Relaxed structures: CuGa2PS2

A uniaxial stress strained CuGa2PS2 along [001]. Positive strain is tensile. Indices refer to the conventional cell of the ordered crystal (I-4m2). The atoms and the rest of the lattice relaxed, so that the only stress is the imposed one.

CuGa2PS2 (I-4m2), relaxed in AM05 (VASP):
{"group": "I-4m2", "cell": {"a": 3.771, "c": 16.03}, "sites": [["Cu", "2a", 0, 0, 0], ["Ga", "4e", 0, 0, 0.3356], ["P", "2c", 0, 0.5, 0.25], ["S", "4f", 0, 0.5, 0.5796]]}

CuGa2PS2 (I-4m2), relaxed in revTPSS (VASP):
{"group": "I-4m2", "cell": {"a": 3.784, "c": 16.145}, "sites": [["Cu", "2a", 0, 0, 0], ["Ga", "4e", 0, 0, 0.3349], ["P", "2c", 0, 0.5, 0.25], ["S", "4f", 0, 0.5, 0.5809]]}

CuGa2PS2 (I-4m2), relaxed in LDA (CP2K):
{"group": "I-4m2", "cell": {"a": 3.739, "c": 15.885}, "sites": [["Cu", "2a", 0, 0, 0], ["Ga", "4e", 0, 0, 0.3359], ["P", "2c", 0, 0.5, 0.25], ["S", "4f", 0, 0.5, 0.5787]]}

CuGa2PS2 (I-4m2), +1.5% uniaxial strain along [001], relaxed in HSE06 (our DFT code):
{"group": "I-4m2", "cell": {"a": 3.772, "c": 16.5}, "sites": [["Cu", "2a", 0, 0, 0], ["Ga", "4e", 0, 0, 0.3344], ["P", "2c", 0, 0.5, 0.25], ["S", "4f", 0, 0.5, 0.5832]]}

CuGa2PS2 (I-4m2), +1.5% uniaxial strain along [001], relaxed in PBEsol (Quantum ESPRESSO):
{"group": "I-4m2", "cell": {"a": 3.745, "c": 16.207}, "sites": [["Cu", "2a", 0, 0, 0], ["Ga", "4e", 0, 0, 0.3356], ["P", "2c", 0, 0.5, 0.25], ["S", "4f", 0, 0.5, 0.5794]]}

CuGa2PS2 (I-4m2), +1.5% uniaxial strain along [001], relaxed in r2SCAN (our DFT code):
{"group": "I-4m2", "cell": {"a": 3.76, "c": 16.351}, "sites": [["Cu", "2a", 0, 0, 0], ["Ga", "4e", 0, 0, 0.335], ["P", "2c", 0, 0.5, 0.25], ["S", "4f", 0, 0.5, 0.5811]]}

CuGa2PS2 (I-4m2), +1.5% uniaxial strain along [001], relaxed in AM05 (VASP):
{"group": "I-4m2", "cell": {"a": 3.752, "c": 16.273}, "sites": [["Cu", "2a", 0, 0, 0], ["Ga", "4e", 0, 0, 0.3354], ["P", "2c", 0, 0.5, 0.25], ["S", "4f", 0, 0.5, 0.58]]}

CuGa2PS2 (I-4m2), +1.5% uniaxial strain along [001], relaxed in revTPSS (VASP):
{"group": "I-4m2", "cell": {"a": 3.765, "c": 16.374}, "sites": [["Cu", "2a", 0, 0, 0], ["Ga", "4e", 0, 0, 0.3348], ["P", "2c", 0, 0.5, 0.25], ["S", "4f", 0, 0.5, 0.5813]]}

CuGa2PS2 (I-4m2), +1.5% uniaxial strain along [001], relaxed in TM (VASP):
{"group": "I-4m2", "cell": {"a": 3.745, "c": 16.296}, "sites": [["Cu", "2a", 0, 0, 0], ["Ga", "4e", 0, 0, 0.3349], ["P", "2c", 0, 0.5, 0.25], ["S", "4f", 0, 0.5, 0.581]]}

CuGa2PS2 (I-4m2), +1.5% uniaxial strain along [001], relaxed in LDA (CP2K):
{"group": "I-4m2", "cell": {"a": 3.719, "c": 16.13}, "sites": [["Cu", "2a", 0, 0, 0], ["Ga", "4e", 0, 0, 0.3357], ["P", "2c", 0, 0.5, 0.25], ["S", "4f", 0, 0.5, 0.5791]]}

CuGa2PS2 (I-4m2), +3% uniaxial strain along [001], relaxed in HSE06 (our DFT code):
{"group": "I-4m2", "cell": {"a": 3.755, "c": 16.744}, "sites": [["Cu", "2a", 0, 0, 0], ["Ga", "4e", 0, 0, 0.3341], ["P", "2c", 0, 0.5, 0.25], ["S", "4f", 0, 0.5, 0.5838]]}

CuGa2PS2 (I-4m2), +3% uniaxial strain along [001], relaxed in PBEsol (Quantum ESPRESSO):
{"group": "I-4m2", "cell": {"a": 3.726, "c": 16.446}, "sites": [["Cu", "2a", 0, 0, 0], ["Ga", "4e", 0, 0, 0.3355], ["P", "2c", 0, 0.5, 0.25], ["S", "4f", 0, 0.5, 0.5798]]}

CuGa2PS2 (I-4m2), +3% uniaxial strain along [001], relaxed in r2SCAN (our DFT code):
{"group": "I-4m2", "cell": {"a": 3.742, "c": 16.593}, "sites": [["Cu", "2a", 0, 0, 0], ["Ga", "4e", 0, 0, 0.3348], ["P", "2c", 0, 0.5, 0.25], ["S", "4f", 0, 0.5, 0.5816]]}

CuGa2PS2 (I-4m2), +3% uniaxial strain along [001], relaxed in AM05 (VASP):
{"group": "I-4m2", "cell": {"a": 3.734, "c": 16.514}, "sites": [["Cu", "2a", 0, 0, 0], ["Ga", "4e", 0, 0, 0.3352], ["P", "2c", 0, 0.5, 0.25], ["S", "4f", 0, 0.5, 0.5804]]}

CuGa2PS2 (I-4m2), +3% uniaxial strain along [001], relaxed in revTPSS (VASP):
{"group": "I-4m2", "cell": {"a": 3.746, "c": 16.616}, "sites": [["Cu", "2a", 0, 0, 0], ["Ga", "4e", 0, 0, 0.3345], ["P", "2c", 0, 0.5, 0.25], ["S", "4f", 0, 0.5, 0.5817]]}

CuGa2PS2 (I-4m2), +3% uniaxial strain along [001], relaxed in TM (VASP):
{"group": "I-4m2", "cell": {"a": 3.726, "c": 16.537}, "sites": [["Cu", "2a", 0, 0, 0], ["Ga", "4e", 0, 0, 0.3346], ["P", "2c", 0, 0.5, 0.25], ["S", "4f", 0, 0.5, 0.5815]]}

CuGa2PS2 (I-4m2), +3% uniaxial strain along [001], relaxed in LDA (CP2K):
{"group": "I-4m2", "cell": {"a": 3.7, "c": 16.368}, "sites": [["Cu", "2a", 0, 0, 0], ["Ga", "4e", 0, 0, 0.3356], ["P", "2c", 0, 0.5, 0.25], ["S", "4f", 0, 0.5, 0.5795]]}

CuGa2PS2 (I-4m2), +4.5% uniaxial strain along [001], relaxed in HSE06 (our DFT code):
{"group": "I-4m2", "cell": {"a": 3.738, "c": 16.988}, "sites": [["Cu", "2a", 0, 0, 0], ["Ga", "4e", 0, 0, 0.3339], ["P", "2c", 0, 0.5, 0.25], ["S", "4f", 0, 0.5, 0.5844]]}

CuGa2PS2 (I-4m2), +4.5% uniaxial strain along [001], relaxed in PBEsol (Quantum ESPRESSO):
{"group": "I-4m2", "cell": {"a": 3.708, "c": 16.686}, "sites": [["Cu", "2a", 0, 0, 0], ["Ga", "4e", 0, 0, 0.3353], ["P", "2c", 0, 0.5, 0.25], ["S", "4f", 0, 0.5, 0.5802]]}

CuGa2PS2 (I-4m2), +4.5% uniaxial strain along [001], relaxed in r2SCAN (our DFT code):
{"group": "I-4m2", "cell": {"a": 3.724, "c": 16.835}, "sites": [["Cu", "2a", 0, 0, 0], ["Ga", "4e", 0, 0, 0.3345], ["P", "2c", 0, 0.5, 0.25], ["S", "4f", 0, 0.5, 0.5821]]}

CuGa2PS2 (I-4m2), +4.5% uniaxial strain along [001], relaxed in AM05 (VASP):
{"group": "I-4m2", "cell": {"a": 3.716, "c": 16.754}, "sites": [["Cu", "2a", 0, 0, 0], ["Ga", "4e", 0, 0, 0.335], ["P", "2c", 0, 0.5, 0.25], ["S", "4f", 0, 0.5, 0.5809]]}

CuGa2PS2 (I-4m2), +4.5% uniaxial strain along [001], relaxed in revTPSS (VASP):
{"group": "I-4m2", "cell": {"a": 3.728, "c": 16.858}, "sites": [["Cu", "2a", 0, 0, 0], ["Ga", "4e", 0, 0, 0.3343], ["P", "2c", 0, 0.5, 0.25], ["S", "4f", 0, 0.5, 0.5822]]}

CuGa2PS2 (I-4m2), +4.5% uniaxial strain along [001], relaxed in LDA (CP2K):
{"group": "I-4m2", "cell": {"a": 3.682, "c": 16.607}, "sites": [["Cu", "2a", 0, 0, 0], ["Ga", "4e", 0, 0, 0.3354], ["P", "2c", 0, 0.5, 0.25], ["S", "4f", 0, 0.5, 0.5799]]}

CuGa2PS2 (I-4m2), +4.5% uniaxial strain along [001], other dimensions held, relaxed in HSE06 (our DFT code):
{"group": "I-4m2", "cell": {"a": 3.793, "c": 16.988}, "sites": [["Cu", "2a", 0, 0, 0], ["Ga", "4e", 0, 0, 0.3336], ["P", "2c", 0, 0.5, 0.25], ["S", "4f", 0, 0.5, 0.5848]]}

CuGa2PS2 (I-4m2), +4.5% uniaxial strain along [001], other dimensions held, relaxed in PBEsol (Quantum ESPRESSO):
{"group": "I-4m2", "cell": {"a": 3.766, "c": 16.686}, "sites": [["Cu", "2a", 0, 0, 0], ["Ga", "4e", 0, 0, 0.3352], ["P", "2c", 0, 0.5, 0.25], ["S", "4f", 0, 0.5, 0.5803]]}

CuGa2PS2 (I-4m2), +4.5% uniaxial strain along [001], other dimensions held, relaxed in r2SCAN (our DFT code):
{"group": "I-4m2", "cell": {"a": 3.778, "c": 16.835}, "sites": [["Cu", "2a", 0, 0, 0], ["Ga", "4e", 0, 0, 0.3344], ["P", "2c", 0, 0.5, 0.25], ["S", "4f", 0, 0.5, 0.5823]]}

CuGa2PS2 (I-4m2), +4.5% uniaxial strain along [001], other dimensions held, relaxed in AM05 (VASP):
{"group": "I-4m2", "cell": {"a": 3.771, "c": 16.754}, "sites": [["Cu", "2a", 0, 0, 0], ["Ga", "4e", 0, 0, 0.3349], ["P", "2c", 0, 0.5, 0.25], ["S", "4f", 0, 0.5, 0.5809]]}

CuGa2PS2 (I-4m2), +4.5% uniaxial strain along [001], other dimensions held, relaxed in revTPSS (VASP):
{"group": "I-4m2", "cell": {"a": 3.784, "c": 16.858}, "sites": [["Cu", "2a", 0, 0, 0], ["Ga", "4e", 0, 0, 0.3342], ["P", "2c", 0, 0.5, 0.25], ["S", "4f", 0, 0.5, 0.5824]]}

CuGa2PS2 (I-4m2), +4.5% uniaxial strain along [001], other dimensions held, relaxed in TM (VASP):
{"group": "I-4m2", "cell": {"a": 3.765, "c": 16.778}, "sites": [["Cu", "2a", 0, 0, 0], ["Ga", "4e", 0, 0, 0.3343], ["P", "2c", 0, 0.5, 0.25], ["S", "4f", 0, 0.5, 0.5821]]}

CuGa2PS2 (I-4m2), +4.5% uniaxial strain along [001], other dimensions held, relaxed in LDA (CP2K):
{"group": "I-4m2", "cell": {"a": 3.738, "c": 16.607}, "sites": [["Cu", "2a", 0, 0, 0], ["Ga", "4e", 0, 0, 0.3353], ["P", "2c", 0, 0.5, 0.25], ["S", "4f", 0, 0.5, 0.5799]]}
